Relaxed structures from a DFT study of BuOH adsorbed on Si0.5Ge0.5(100)-(2×1), with one H on each dimer atom

They can include metastable forms and reference structures, such as a clean host or a free molecule. Learned potentials proposed many of the starting structures, and made any amorphous part.

A slab (C4Ge28H34OSi28), relaxed in r2SCAN+rVV10 with the first 32 atoms held:
95
Lattice="11.0667 0 0 0 11.0667 0 0 0 32" pbc="T T F"
H 3.598 0.842 5.015
H 9.121 0.841 5.006
H 4.704 1.916 5.021
H 10.257 1.954 5.036
H 0.807 3.582 5.037
H 6.372 3.599 5.017
H 1.93 4.685 5.029
H 7.483 4.721 5.046
H 9.133 6.326 5.044
H 3.584 6.371 5
H 4.724 7.489 5.036
H 10.237 7.505 5.044
H 0.831 9.102 5.049
H 6.342 9.119 5.042
H 1.928 10.234 5.017
H 7.467 10.225 5.018
Ge 2.767 0 5.959
Ge 8.3 0 5.959
Si 0 2.767 5.959
Ge 5.533 2.767 5.959
Ge 2.767 5.533 5.959
Si 8.3 5.533 5.959
Si 0 8.3 5.959
Si 5.533 8.3 5.959
Si 1.383 1.383 7.343
Ge 6.917 1.383 7.343
Si 4.15 4.15 7.343
Ge 9.683 4.15 7.343
Si 1.383 6.917 7.343
Si 6.917 6.917 7.343
Ge 4.15 9.683 7.343
Ge 9.683 9.683 7.343
Si 2.724 2.808 8.676
Si 0.049 5.514 8.704
Ge 5.531 5.535 8.721
Ge 2.752 8.279 8.741
Si 8.259 8.302 8.69
Si 5.55 11.046 8.714
Ge 11.065 0.045 8.76
Ge 8.334 2.74 8.785
Ge 4.116 1.381 9.983
Ge 9.667 6.903 9.991
Si 1.367 4.132 10.138
Si 6.936 4.165 10.055
Si 1.393 9.699 10.056
Si 9.718 1.401 10.228
Ge 4.155 6.916 10.221
Ge 6.905 9.665 10.169
Ge 5.545 2.767 11.355
Si 8.279 5.544 11.357
Ge 11.065 8.316 11.371
Si 2.766 11.055 11.355
Si 0.037 2.768 11.582
Ge 2.721 5.496 11.627
Si 5.529 8.303 11.636
Ge 8.347 11.057 11.629
Si 1.457 1.287 12.822
Si 6.984 6.842 12.839
Si 4.075 9.768 12.834
Ge 6.837 1.431 12.925
Ge 4.23 4.065 12.928
Ge 9.634 4.244 12.853
Si 9.785 9.61 12.905
Ge 1.288 6.985 12.959
Si 5.006 0.443 14.096
Ge 3.275 2.161 14.131
Si 6.071 5.066 14.098
Si 10.51 6.06 14.14
Ge 8.791 7.79 14.109
Ge 2.264 8.881 14.138
Si 0.509 10.595 14.073
Ge 7.784 3.316 14.156
H 5.354 0.036 15.49
H 3.418 5.104 15.486
H 5.714 5.468 15.497
H 10.787 5.674 15.548
H 8.361 8.163 15.538
H 0.158 11.015 15.463
H 2.881 2.486 15.578
H 8.184 2.981 15.603
O 2.568 5.548 15.587
H 2.671 8.573 15.586
H 0.936 3.566 16.333
C 2.373 5.793 16.981
H 1.465 6.399 17.044
C 0.967 3.712 17.417
H 3.201 6.394 17.376
H 3.107 3.89 17.631
H 0.079 4.301 17.67
H 1.768 1.744 17.841
C 2.213 4.511 17.78
H 0.006 1.813 17.862
C 0.912 2.364 18.121
H 2.193 4.763 18.847
H 0.933 2.484 19.207

A slab (C4Ge28H34OSi28), relaxed in r2SCAN+rVV10 with the first 32 atoms held:
95
Lattice="11.0667 0 0 0 11.0667 0 0 0 32" pbc="T T F"
H 3.598 0.842 5.015
H 9.121 0.841 5.006
H 4.704 1.916 5.021
H 10.257 1.954 5.036
H 0.807 3.582 5.037
H 6.372 3.599 5.017
H 1.93 4.685 5.029
H 7.483 4.721 5.046
H 9.133 6.326 5.044
H 3.584 6.371 5
H 4.724 7.489 5.036
H 10.237 7.505 5.044
H 0.831 9.102 5.049
H 6.342 9.119 5.042
H 1.928 10.234 5.017
H 7.467 10.225 5.018
Ge 2.767 0 5.959
Ge 8.3 0 5.959
Si 0 2.767 5.959
Ge 5.533 2.767 5.959
Ge 2.767 5.533 5.959
Si 8.3 5.533 5.959
Si 0 8.3 5.959
Si 5.533 8.3 5.959
Si 1.383 1.383 7.343
Ge 6.917 1.383 7.343
Si 4.15 4.15 7.343
Ge 9.683 4.15 7.343
Si 1.383 6.917 7.343
Si 6.917 6.917 7.343
Ge 4.15 9.683 7.343
Ge 9.683 9.683 7.343
Si 2.726 2.806 8.674
Si 0.052 5.512 8.703
Ge 5.535 5.532 8.722
Ge 2.755 8.276 8.743
Si 8.256 8.303 8.687
Si 5.548 11.047 8.714
Ge 11.064 0.046 8.759
Ge 8.332 2.741 8.787
Ge 4.12 1.385 9.986
Ge 9.662 6.897 9.982
Si 1.374 4.131 10.135
Si 6.93 4.159 10.064
Si 1.397 9.703 10.053
Si 9.715 1.399 10.228
Ge 4.162 6.913 10.224
Ge 6.902 9.663 10.168
Ge 5.522 2.784 11.373
Si 8.28 5.542 11.356
Ge 11.042 8.332 11.352
Si 2.77 11.057 11.354
Si 0.043 2.766 11.574
Ge 2.736 5.486 11.627
Si 5.535 8.3 11.642
Ge 8.333 11.06 11.629
Si 1.464 1.292 12.817
Ge 9.636 4.231 12.845
Si 6.987 6.832 12.846
Si 4.081 9.773 12.837
Ge 6.823 1.435 12.925
Ge 1.282 6.997 12.906
Si 9.772 9.614 12.904
Ge 4.222 4.077 12.979
Si 4.994 0.451 14.111
Ge 7.783 3.315 14.15
Si 6.077 5.066 14.12
Si 10.516 6.06 14.114
Ge 8.791 7.79 14.116
Ge 2.247 8.892 14.109
Si 0.498 10.604 14.057
Ge 3.258 2.171 14.156
H 2.044 5.911 15.434
H 5.351 0.029 15.499
O 2.902 5.483 15.544
H 5.789 5.467 15.523
H 10.871 5.673 15.518
H 0.157 11.01 15.454
H 2.822 2.474 15.596
H 8.198 2.97 15.591
H 8.375 8.152 15.551
H 2.612 8.566 15.565
H 4.489 7.458 16.379
C 3.064 5.207 16.937
H 3.98 4.613 17.01
H 2.236 4.583 17.295
C 4.428 7.293 17.459
H 2.284 7.084 17.605
H 5.315 6.709 17.729
C 3.182 6.472 17.768
H 3.592 9.245 17.89
H 5.353 9.193 17.968
C 4.445 8.629 18.188
H 3.172 6.197 18.83
H 4.39 8.491 19.27

A slab (C4Ge28H34OSi28), relaxed in r2SCAN+rVV10 with the first 32 atoms held:
95
Lattice="11.0667 0 0 0 11.0667 0 0 0 32" pbc="T T F"
H 3.598 0.842 5.015
H 9.121 0.841 5.006
H 4.704 1.916 5.021
H 10.257 1.954 5.036
H 0.807 3.582 5.037
H 6.372 3.599 5.017
H 1.93 4.685 5.029
H 7.483 4.721 5.046
H 9.133 6.326 5.044
H 3.584 6.371 5
H 4.724 7.489 5.036
H 10.237 7.505 5.044
H 0.831 9.102 5.049
H 6.342 9.119 5.042
H 1.928 10.234 5.017
H 7.467 10.225 5.018
Ge 2.767 0 5.959
Ge 8.3 0 5.959
Si 0 2.767 5.959
Ge 5.533 2.767 5.959
Ge 2.767 5.533 5.959
Si 8.3 5.533 5.959
Si 0 8.3 5.959
Si 5.533 8.3 5.959
Si 1.383 1.383 7.343
Ge 6.917 1.383 7.343
Si 4.15 4.15 7.343
Ge 9.683 4.15 7.343
Si 1.383 6.917 7.343
Si 6.917 6.917 7.343
Ge 4.15 9.683 7.343
Ge 9.683 9.683 7.343
Si 2.725 2.806 8.676
Si 0.054 5.511 8.702
Ge 5.533 5.533 8.722
Ge 2.754 8.275 8.741
Si 8.258 8.303 8.688
Si 5.549 11.049 8.714
Ge 11.064 0.046 8.76
Ge 8.331 2.74 8.787
Ge 4.122 1.388 9.988
Ge 9.669 6.9 9.981
Si 1.37 4.128 10.138
Si 6.932 4.16 10.061
Si 1.395 9.699 10.052
Si 9.713 1.399 10.229
Ge 4.158 6.914 10.223
Ge 6.907 9.669 10.168
Si 8.288 5.54 11.347
Si 2.77 11.053 11.349
Ge 5.527 2.787 11.376
Ge 11.054 8.323 11.362
Si 0.036 2.764 11.579
Ge 2.73 5.487 11.628
Si 5.537 8.305 11.632
Ge 8.338 11.063 11.639
Si 1.46 1.283 12.81
Si 6.995 6.839 12.821
Si 4.086 9.775 12.832
Ge 6.823 1.441 12.935
Ge 9.634 4.239 12.853
Ge 1.277 6.979 12.931
Si 9.778 9.607 12.909
Ge 4.218 4.078 12.978
Si 4.988 0.457 14.113
Ge 3.245 2.171 14.149
Si 6.079 5.089 14.102
Si 10.518 6.052 14.142
Ge 8.793 7.78 14.112
Ge 2.26 8.879 14.108
Si 0.506 10.595 14.065
Ge 7.778 3.327 14.161
H 3.178 6.264 15.394
H 5.341 0.035 15.501
H 5.783 5.558 15.487
H 10.832 5.66 15.546
H 8.352 8.152 15.537
H 0.172 11.005 15.462
H 2.779 2.463 15.579
H 8.184 2.993 15.607
O 2.752 5.413 15.552
H 2.668 8.537 15.56
H 4.662 3.794 16.531
C 2.468 5.337 16.952
H 1.861 4.435 17.073
H 1.854 6.194 17.255
C 4.512 3.962 17.602
H 4.365 6.116 17.559
C 3.727 5.254 17.796
H 6.493 4.776 17.92
H 3.908 3.12 17.958
H 6.391 3.034 18.178
C 5.858 3.977 18.311
H 3.45 5.363 18.852
H 5.738 4.145 19.384

A slab (C4Ge28H34OSi28), relaxed in r2SCAN+rVV10 with the first 32 atoms held:
95
Lattice="11.0667 0 0 0 11.0667 0 0 0 32" pbc="T T F"
H 3.598 0.842 5.015
H 9.121 0.841 5.006
H 4.704 1.916 5.021
H 10.257 1.954 5.036
H 0.807 3.582 5.037
H 6.372 3.599 5.017
H 1.93 4.685 5.029
H 7.483 4.721 5.046
H 9.133 6.326 5.044
H 3.584 6.371 5
H 4.724 7.489 5.036
H 10.237 7.505 5.044
H 0.831 9.102 5.049
H 6.342 9.119 5.042
H 1.928 10.234 5.017
H 7.467 10.225 5.018
Ge 2.767 0 5.959
Ge 8.3 0 5.959
Si 0 2.767 5.959
Ge 5.533 2.767 5.959
Ge 2.767 5.533 5.959
Si 8.3 5.533 5.959
Si 0 8.3 5.959
Si 5.533 8.3 5.959
Si 1.383 1.383 7.343
Ge 6.917 1.383 7.343
Si 4.15 4.15 7.343
Ge 9.683 4.15 7.343
Si 1.383 6.917 7.343
Si 6.917 6.917 7.343
Ge 4.15 9.683 7.343
Ge 9.683 9.683 7.343
Si 2.726 2.806 8.674
Si 0.051 5.513 8.701
Ge 5.533 5.536 8.723
Ge 2.753 8.28 8.743
Si 8.255 8.303 8.688
Si 5.548 11.047 8.714
Ge -0.001 0.044 8.762
Ge 8.332 2.74 8.786
Ge 4.115 1.381 9.986
Ge 9.666 6.901 9.981
Si 1.371 4.131 10.132
Si 6.933 4.162 10.058
Si 1.4 9.705 10.061
Si 9.713 1.397 10.227
Ge 4.165 6.926 10.225
Ge 6.897 9.661 10.17
Ge 5.532 2.776 11.362
Si 8.287 5.539 11.351
Ge 11.051 8.325 11.359
Si 2.78 11.05 11.368
Si 0.042 2.764 11.57
Ge 2.731 5.499 11.614
Ge 8.329 11.056 11.626
Si 5.531 8.31 11.659
Si 1.459 1.293 12.813
Ge 9.642 4.231 12.841
Si 6.992 6.829 12.836
Ge 6.819 1.43 12.925
Ge 4.223 4.08 12.945
Ge 1.289 6.995 12.927
Si 9.774 9.614 12.901
Si 4.083 9.776 12.877
Si 4.99 0.471 14.13
Ge 3.252 2.187 14.142
Ge 7.791 3.304 14.139
Si 6.086 5.051 14.097
Si 10.536 6.04 14.127
Ge 8.813 7.772 14.103
Ge 2.243 8.893 14.128
Si 0.495 10.605 14.057
H 0.143 11.018 15.449
H 5.348 0.121 15.533
H 5.785 5.433 15.504
H 10.866 5.65 15.53
H 6.243 7.935 15.454
H 8.389 8.133 15.544
H 2.817 2.536 15.575
H 8.194 2.971 15.586
O 5.375 8.343 15.558
H 2.564 8.568 15.588
H 3.722 6.37 16.168
C 5.162 8.535 16.959
H 4.268 9.159 17.035
C 3.721 6.454 17.259
H 5.996 9.1 17.392
H 2.828 7.034 17.518
H 2.732 4.545 17.573
H 4.493 4.456 17.583
H 5.852 6.6 17.565
C 4.96 7.224 17.702
C 3.638 5.068 17.882
H 4.9 7.437 18.776
H 3.638 5.124 18.974
